Relaxed structures: Ta2PtAl3

One point defect at a time was put into Ta2PtAl3: Pt-on-Al antisite; Ta vacancy; Pt vacancy. The perfect cell has 24 atoms. Its lattice was held, and the atoms relaxed.

A neutral Pt-on-Al antisite in Ta2PtAl3 (R-3m), 24-atom cell, relaxed in r2SCAN:
{"group": "C2/m", "cell": {"a": 10.025, "b": 10.296, "c": 7.185, "beta": 92.19}, "sites": [["Al", "2b", 0, 0.5, 0], ["Al", "4f", 0.25, 0.25, 0.5], ["Al", "8j", 0.1209, 0.374, 0.7469], ["Al", "8j", 0.1258, 0.1235, 0.7569], ["Pt", "2a", 0, 0, 0], ["Pt", "4h", 0, 0.2434, 0.5], ["Pt", "4i", 0.2401, 0.5, 0.9949], ["Ta", "4i", 0.1282, 0.5, 0.3806], ["Ta", "4i", 0.1329, 0, 0.3785], ["Ta", "8j", 0.1233, 0.2485, 0.1217]]}

A neutral Pt-on-Al antisite in Ta2PtAl3 (R-3m), 24-atom cell, relaxed in PBEsol:
{"group": "C2/m", "cell": {"a": 10.0, "b": 10.26, "c": 7.163, "beta": 92.11}, "sites": [["Al", "2b", 0, 0.5, 0], ["Al", "4f", 0.25, 0.25, 0.5], ["Al", "8j", 0.1207, 0.3741, 0.7468], ["Al", "8j", 0.126, 0.1236, 0.7568], ["Pt", "2a", 0, 0, 0], ["Pt", "4h", 0, 0.2433, 0.5], ["Pt", "4i", 0.2406, 0.5, 0.9948], ["Ta", "4i", 0.1284, 0.5, 0.3807], ["Ta", "4i", 0.1329, 0, 0.3783], ["Ta", "8j", 0.1232, 0.2481, 0.1214]]}

A neutral Ta vacancy in Ta2PtAl3 (R-3m), 24-atom cell, relaxed in r2SCAN:
{"group": "R3m", "cell": {"a": 10.296, "c": 12.109}, "sites": [["Al", "9b", 0.0848, 0.1695, 0.1621], ["Al", "9b", 0.1664, 0.0832, 0.8326], ["Al", "18c", 0.0004, 0.2528, 0.5009], ["Pt", "3a", 0, 0, 0.9981], ["Pt", "9b", 0.0059, 0.503, 0.0001], ["Ta", "3a", 0, 0, 0.626], ["Ta", "9b", 0.0031, 0.5016, 0.3809], ["Ta", "9b", 0.1676, 0.3352, 0.9548]]}

A neutral Ta vacancy in Ta2PtAl3 (R-3m), 24-atom cell, relaxed in PBEsol:
{"group": "R3m", "cell": {"a": 10.26, "c": 12.085}, "sites": [["Al", "9b", 0.0847, 0.1694, 0.163], ["Al", "9b", 0.1664, 0.0832, 0.8331], ["Al", "18c", 0.0005, 0.2523, 0.5001], ["Pt", "3a", 0, 0, 0.9988], ["Pt", "9b", 0.0036, 0.5018, 0.9996], ["Ta", "3a", 0, 0, 0.6272], ["Ta", "9b", 0.0031, 0.5015, 0.3811], ["Ta", "9b", 0.1671, 0.3342, 0.9545]]}

A neutral Pt vacancy in Ta2PtAl3 (R-3m), 24-atom cell, relaxed in r2SCAN:
{"group": "R-3m", "cell": {"a": 10.296, "c": 12.109}, "sites": [["Al", "18g", 0, 0.2503, 0.5], ["Al", "18h", 0.0834, 0.1668, 0.1534], ["Pt", "9e", 0, 0.5, 0], ["Ta", "6c", 0, 0, 0.3763], ["Ta", "18h", 0.0077, 0.5038, 0.3808]]}

A neutral Pt vacancy in Ta2PtAl3 (R-3m), 24-atom cell, relaxed in PBEsol:
{"group": "R-3m", "cell": {"a": 10.26, "c": 12.085}, "sites": [["Al", "18g", 0, 0.2503, 0.5], ["Al", "18h", 0.0834, 0.1667, 0.1516], ["Pt", "9e", 0, 0.5, 0], ["Ta", "6c", 0, 0, 0.3761], ["Ta", "18h", 0.009, 0.5045, 0.3812]]}
